Relaxed structures: I41/amd TiO2(112) on R-3 La4Ti3O12(10-14)

2 cells of TiO2(112) on 1 of La4Ti3O12(10-14), with [11-1] along [1-210]; the film is strained by +1.7% and +0.9% in the plane and −1.4% along its normal. The learned potential PET-MAD placed the film on the substrate, for up to three pairs of terminations. DFT then relaxed up to 6 Å on each side of the interface, with the rest of the substrate held and the rest of the film rigid, and the same atoms of each slab alone.

The interface (20 La, 124 O and 47 Ti atoms), relaxed in r2SCAN+rVV10:
191
Lattice="5.5496 0 0 0 10.8004 0 0 0 51.84" pbc="T T F"
O 0.248 5.388 6.588
O 3.5 6.895 6.867
La 2.282 4.884 7.258
Ti 5.168 6.651 7.741
O 5.436 8.558 8.139
O 1.618 10.687 8.155
La 2.636 8.349 8.474
O 1.364 3.321 8.816
O 1.369 6.355 8.752
Ti 0.116 10.243 9.082
O 3.977 3.527 9.162
O 4.219 6.295 9.283
O 5.262 1.198 9.726
La 2.8 1.381 9.65
Ti 0.017 3.215 10.017
O 3.785 9.83 9.955
O 1.006 9.719 10.559
La 2.8 4.988 10.797
O 2.484 7.593 10.902
O 0.377 4.798 11.009
La 0.034 7.266 11.056
O 1.51 2.439 11.377
Ti 2.813 9.216 11.693
O 4.235 2.857 11.76
O 3.073 0.432 12.201
La 5.547 0.335 12.31
O 4.01 6.045 12.622
O 4.377 8.87 12.574
Ti 2.775 2.246 12.853
O 1.173 6.421 13.133
O 1.539 9.247 13.085
La 0 4.16 13.433
O 2.454 4.064 13.501
O 1.229 1.687 13.915
Ti 2.775 6.063 14.02
O 4.001 2.016 14.361
La 0 7.913 14.647
O 5.183 10.452 14.72
O 3.141 7.691 14.855
La 2.775 10.23 14.929
O 4.324 5.327 15.214
Ti 0 1.28 15.555
O 1.546 5.656 15.661
La 2.775 3.184 16.142
O 0.32 3.279 16.075
O 1.602 0.922 16.443
O 1.236 8.897 16.491
Ti 0 5.097 16.722
O 4.314 1.298 16.954
O 3.948 9.273 17.001
La 2.775 7.011 17.302
O 5.229 6.916 17.37
O 4.004 4.538 17.783
Ti 0 8.914 17.889
O 1.226 4.868 18.23
La 2.775 10.764 18.515
O 2.409 2.503 18.589
O 0.366 10.543 18.724
La 0 2.282 18.797
O 1.549 8.179 19.083
Ti 2.775 4.132 19.424
O 4.321 8.508 19.529
O 3.095 6.13 19.943
La 0 6.035 20.011
O 4.377 3.773 20.312
O 4.01 0.948 20.359
Ti 2.775 7.949 20.591
O 1.551 4.158 20.822
O 1.168 1.331 20.958
La 0.022 9.838 21.128
O 2.495 9.763 21.243
O 1.284 7.347 21.646
Ti 2.764 0.981 21.778
O 4.03 7.722 22.051
O 5.202 5.356 22.447
La 0.01 2.919 22.478
O 3.038 2.612 22.645
La 2.801 5.216 22.61
O 4.547 0.433 22.841
Ti 0.003 7.005 23.366
O 1.839 0.305 23.518
O 0.278 9.001 23.686
La 2.81 8.854 23.828
O 1.629 6.706 24.196
Ti 5.463 10.784 24.329
O 1.289 4.053 24.453
O 4.205 6.848 24.524
O 4.132 3.911 24.772
O 0.184 1.777 24.955
La 2.817 1.843 25.086
O 4.007 10.416 25.319
Ti 0.086 3.616 25.774
La 2.877 5.604 26.053
O 1.938 3.479 26.869
O 5.203 5.165 26.91
O 4.361 2.331 27.213
O 1.48 7.107 27.212
O 4.138 7.724 27.32
O 1.512 1 27.422
Ti 5.406 6.612 28.107
Ti 2.588 2.425 28.28
Ti 5.497 1.253 28.359
Ti 2.661 7.809 28.512
O 3.633 1.16 29.283
O 0.822 2.488 29.319
O 3.51 6.42 29.259
O 0.809 7.827 29.399
O 2.827 9.337 29.54
O 0.046 10.514 29.521
O 2.867 3.844 29.593
O 0.113 5.208 29.624
Ti 1.183 3.941 30.604
Ti 3.982 5.133 30.61
Ti 1.057 9.257 30.572
Ti 3.873 10.626 30.575
O 4.94 3.808 31.529
O 2.178 5.218 31.549
O 4.912 9.234 31.528
O 2.148 10.642 31.517
O 4.235 1.128 31.944
O 4.235 6.522 31.928
O 1.462 2.553 31.964
O 1.464 7.952 31.986
Ti 2.476 1.178 32.887
Ti 5.252 2.477 32.888
Ti 2.476 6.578 32.887
Ti 5.252 7.877 32.888
O 0.727 1.126 33.832
O 3.509 2.515 33.844
O 0.727 6.527 33.832
O 3.509 7.916 33.844
O 0.004 3.843 34.233
O 2.787 5.23 34.247
O 0.004 9.243 34.233
O 2.787 10.63 34.247
Ti 3.81 3.878 35.188
Ti 1.036 5.177 35.189
Ti 3.81 9.278 35.188
Ti 1.036 10.577 35.189
O 2.061 3.826 36.133
O 4.843 5.215 36.146
O 2.061 9.227 36.133
O 4.843 10.616 36.146
O 1.338 1.143 36.535
O 4.121 2.53 36.548
O 1.338 6.543 36.535
O 4.121 7.93 36.548
Ti 5.144 1.178 37.489
Ti 2.37 2.477 37.49
Ti 5.144 6.578 37.489
Ti 2.37 7.877 37.49
O 3.395 1.126 38.435
O 0.627 2.515 38.447
O 3.395 6.527 38.435
O 0.627 7.916 38.447
O 2.672 3.843 38.836
O 5.455 5.23 38.85
O 2.672 9.243 38.836
O 5.455 10.63 38.85
Ti 0.929 3.878 39.791
Ti 3.704 5.177 39.792
Ti 0.929 9.278 39.791
Ti 3.704 10.577 39.792
O 4.742 3.808 40.726
O 1.973 5.246 40.732
O 4.742 9.208 40.726
O 1.973 10.646 40.732
O 4.054 1.125 41.127
O 1.28 2.537 41.131
O 4.054 6.525 41.127
O 1.28 7.937 41.131
Ti 2.295 1.265 42.072
Ti 5.07 2.391 42.072
Ti 2.295 6.665 42.072
Ti 5.07 7.792 42.072
O 0.604 1.121 43.071
O 3.38 2.536 43.071
O 0.604 6.521 43.071
O 3.38 7.936 43.071
O 5.502 3.754 43.353
O 2.726 5.306 43.355
O 5.502 9.154 43.353
O 2.726 10.707 43.355
Ti 3.598 4.103 44.319
Ti 0.823 4.955 44.319
Ti 3.598 9.503 44.319
Ti 0.823 10.356 44.319
O 2.076 3.933 45.294
O 4.85 5.127 45.292
O 2.076 9.333 45.294
O 4.85 10.528 45.292

The strained slab of I41/amd TiO2(112) alone (64 O and 32 Ti atoms), relaxed in r2SCAN+rVV10:
96
Lattice="5.5496 0 0 0 10.8004 0 0 0 32" pbc="T T F"
O 1.388 1.263 7.039
O 4.164 2.422 7.042
O 1.388 6.663 7.039
O 4.165 7.822 7.042
Ti 5.411 1.394 8.006
Ti 2.636 2.286 8.006
Ti 5.411 6.794 8.006
Ti 2.637 7.686 8.006
O 3.486 1.093 9.002
O 0.712 2.58 9.009
O 3.486 6.493 9.003
O 0.712 7.98 9.009
O 2.826 3.854 9.243
O 0.054 5.224 9.244
O 2.827 9.255 9.243
O 0.054 10.624 9.244
Ti 1.152 3.957 10.262
Ti 3.927 5.123 10.263
Ti 1.152 9.357 10.262
Ti 3.927 10.523 10.263
O 4.931 3.837 11.207
O 2.158 5.239 11.21
O 4.931 9.237 11.206
O 2.159 10.64 11.21
O 4.244 1.123 11.607
O 1.472 2.562 11.614
O 4.244 6.523 11.607
O 1.472 7.962 11.614
Ti 2.501 1.19 12.548
Ti 5.277 2.489 12.549
Ti 2.501 6.59 12.548
Ti 5.277 7.889 12.549
O 0.752 1.138 13.494
O 3.534 2.527 13.506
O 0.752 6.539 13.494
O 3.534 7.928 13.506
O 0.03 3.855 13.895
O 2.812 5.242 13.909
O 0.03 9.255 13.895
O 2.812 10.642 13.909
Ti 3.835 3.89 14.85
Ti 3.835 9.29 14.85
Ti 1.061 5.189 14.851
Ti 1.061 10.589 14.851
O 2.086 3.838 15.795
O 4.868 5.228 15.807
O 2.086 9.239 15.795
O 4.868 10.628 15.807
O 1.363 1.155 16.196
O 4.146 2.542 16.21
O 1.363 6.555 16.196
O 4.146 7.942 16.21
Ti 5.169 1.19 17.151
Ti 2.395 2.489 17.152
Ti 5.169 6.59 17.151
Ti 2.395 7.889 17.152
O 3.42 1.138 18.097
O 0.652 2.527 18.109
O 3.42 6.539 18.097
O 0.652 7.928 18.109
O 2.698 3.855 18.498
O 5.48 5.242 18.511
O 2.698 9.255 18.498
O 5.48 10.642 18.511
Ti 0.954 3.89 19.453
Ti 3.729 5.189 19.453
Ti 0.954 9.29 19.453
Ti 3.729 10.589 19.453
O 4.768 3.82 20.387
O 1.998 5.258 20.393
O 4.768 9.22 20.387
O 1.998 10.659 20.393
O 4.08 1.137 20.788
O 1.306 2.549 20.793
O 4.08 6.537 20.788
O 1.306 7.949 20.793
Ti 2.32 1.277 21.733
Ti 5.095 2.404 21.734
Ti 2.32 6.677 21.733
Ti 5.095 7.804 21.734
O 0.629 1.133 22.733
O 3.405 2.548 22.733
O 0.629 6.534 22.733
O 3.405 7.948 22.733
O 5.527 3.766 23.015
O 2.752 5.319 23.017
O 5.527 9.166 23.015
O 2.752 10.719 23.017
Ti 3.623 4.115 23.981
Ti 0.849 4.968 23.98
Ti 3.623 9.515 23.981
Ti 0.849 10.368 23.98
O 2.101 3.945 24.955
O 4.875 5.139 24.954
O 2.101 9.345 24.955
O 4.875 10.54 24.954

The interface (20 La, 124 O and 47 Ti atoms), relaxed in r2SCAN+rVV10:
191
Lattice="5.5496 0 0 0 10.8004 0 0 0 53.76" pbc="T T F"
O 5.124 5.248 7.406
La 5.199 3.057 7.901
O 4.414 0.734 8.434
Ti 5.392 6.598 8.592
O 5.278 8.518 8.553
O 1.58 10.659 8.727
La 2.609 8.466 9.258
O 1.194 3.181 9.433
Ti 5.471 10.429 9.432
O 1.391 6.423 9.462
O 4.096 3.354 9.849
O 4.173 6.457 9.899
La 2.748 1.23 10.285
O 0.038 1.12 10.733
O 3.855 9.797 10.667
Ti 0.077 3.112 11.008
O 1.105 9.56 11.115
La 2.774 5.04 11.241
O 0.352 4.849 11.64
O 2.547 7.534 11.626
La 0.008 7.34 11.828
O 1.744 2.701 12.015
Ti 2.744 9.196 12.356
O 4.412 2.777 12.518
O 2.99 0.451 12.816
La 5.545 0.202 12.953
O 4.01 6.045 13.325
O 4.377 8.87 13.277
Ti 2.775 2.246 13.556
O 1.173 6.421 13.835
O 1.539 9.247 13.788
La 0 4.16 14.136
O 2.454 4.064 14.204
O 1.229 1.687 14.618
Ti 2.775 6.063 14.723
O 4.001 2.016 15.064
La 0 7.913 15.35
O 5.183 10.452 15.423
O 3.141 7.691 15.558
La 2.775 10.23 15.632
O 4.324 5.327 15.917
Ti 0 1.28 16.258
O 1.546 5.656 16.364
La 2.775 3.184 16.845
O 0.32 3.279 16.777
O 1.602 0.922 17.146
O 1.236 8.897 17.193
Ti 0 5.097 17.425
O 4.314 1.298 17.657
O 3.948 9.273 17.704
La 2.775 7.011 18.005
O 5.229 6.916 18.073
O 4.004 4.538 18.486
Ti 0 8.914 18.592
O 1.226 4.868 18.933
La 2.775 10.764 19.218
O 2.409 2.503 19.292
O 0.366 10.543 19.427
La 0 2.282 19.5
O 1.549 8.179 19.786
Ti 2.775 4.132 20.127
O 4.321 8.508 20.232
O 3.095 6.13 20.646
La 0 6.035 20.714
O 4.377 3.773 21.015
O 4.01 0.948 21.062
Ti 2.775 7.949 21.294
O 1.215 1.354 21.436
O 1.562 4.191 21.571
La 5.49 9.952 21.897
O 2.393 9.75 21.972
Ti 2.704 0.985 22.468
O 1.379 7.207 22.471
O 4.12 7.793 22.676
La 0 2.826 22.991
O 5.104 5.313 23.215
O 3.119 2.614 23.339
La 2.728 5.121 23.808
Ti 5.502 7.014 23.803
O 3.986 0.149 23.88
O 1.23 0.782 23.892
O 0.334 9.011 24.216
La 2.753 8.939 24.524
O 1.117 3.65 25.119
O 4.059 6.949 25.131
O 1.258 6.715 25.169
Ti 0.028 10.567 25.328
La 2.694 1.712 25.631
O 3.937 3.971 25.716
O 5.118 1.612 26.014
O 1.631 10.39 26.155
Ti 5.445 3.39 26.42
O 4.446 9.567 26.385
La 5.363 7.348 26.854
O 1.433 2.688 27.795
O 5.466 4.986 27.927
O 4.055 2.735 28.537
O 0.952 9.033 28.457
O 3.863 8.096 28.749
Ti 2.354 2.824 29.255
Ti 4.912 4.156 29.378
Ti 5.023 9.443 29.548
Ti 2.279 8.411 29.591
O 3.082 4.418 30.121
O 0.571 3.09 30.371
O 3.139 9.735 30.413
O 5.172 0.331 30.556
O 2.387 1.446 30.59
O 5.123 5.676 30.708
O 2.261 6.897 30.689
O 0.312 8.479 30.745
Ti 0.677 1.613 31.546
Ti 3.41 5.6 31.603
Ti 3.437 0.301 31.736
Ti 0.589 6.864 31.787
O 1.689 0.214 32.597
O 4.465 1.627 32.569
O 1.65 5.555 32.627
O 4.376 6.978 32.642
O 0.962 2.878 33.047
O 3.716 4.256 32.958
O 3.756 9.714 33.04
O 0.982 8.207 33.154
Ti 4.753 2.943 33.972
Ti 1.979 4.242 33.973
Ti 4.753 8.343 33.972
Ti 1.979 9.642 33.973
O 3.004 2.891 34.918
O 0.236 4.28 34.93
O 3.004 8.291 34.918
O 0.236 9.681 34.93
O 2.281 0.208 35.319
O 5.063 1.594 35.332
O 2.281 5.608 35.319
O 5.063 6.995 35.332
Ti 0.537 0.242 36.274
Ti 3.313 1.542 36.274
Ti 0.537 5.643 36.274
Ti 3.313 6.942 36.274
O 4.338 0.191 37.219
O 1.57 1.58 37.231
O 4.338 5.591 37.219
O 1.57 6.98 37.231
O 3.615 2.908 37.62
O 0.848 4.294 37.634
O 3.615 8.308 37.62
O 0.848 9.695 37.634
Ti 1.871 2.943 38.575
Ti 4.646 4.242 38.576
Ti 1.871 8.343 38.575
Ti 4.646 9.642 38.576
O 0.122 2.891 39.52
O 2.904 4.28 39.533
O 0.122 8.291 39.52
O 2.904 9.681 39.533
O 4.949 0.208 39.922
O 2.182 1.594 39.935
O 4.949 5.608 39.922
O 2.182 6.995 39.935
Ti 3.205 0.242 40.876
Ti 0.431 1.542 40.877
Ti 3.205 5.643 40.876
Ti 0.431 6.942 40.877
O 1.47 0.172 41.811
O 4.249 1.611 41.817
O 1.47 5.572 41.811
O 4.249 7.011 41.817
O 0.782 2.89 42.212
O 3.557 4.302 42.216
O 0.782 8.29 42.212
O 3.557 9.702 42.216
Ti 4.572 3.03 43.157
Ti 1.797 4.156 43.157
Ti 4.572 8.43 43.157
Ti 1.797 9.556 43.157
O 2.88 2.886 44.156
O 0.107 4.301 44.157
O 2.88 8.286 44.156
O 0.107 9.701 44.157
O 2.229 0.119 44.438
O 5.003 1.671 44.44
O 2.229 5.519 44.438
O 5.003 7.071 44.44
Ti 0.325 0.468 45.405
Ti 3.1 1.32 45.404
Ti 0.325 5.868 45.405
Ti 3.1 6.72 45.404
O 4.352 0.297 46.379
O 1.577 1.492 46.378
O 4.352 5.697 46.379
O 1.577 6.892 46.378
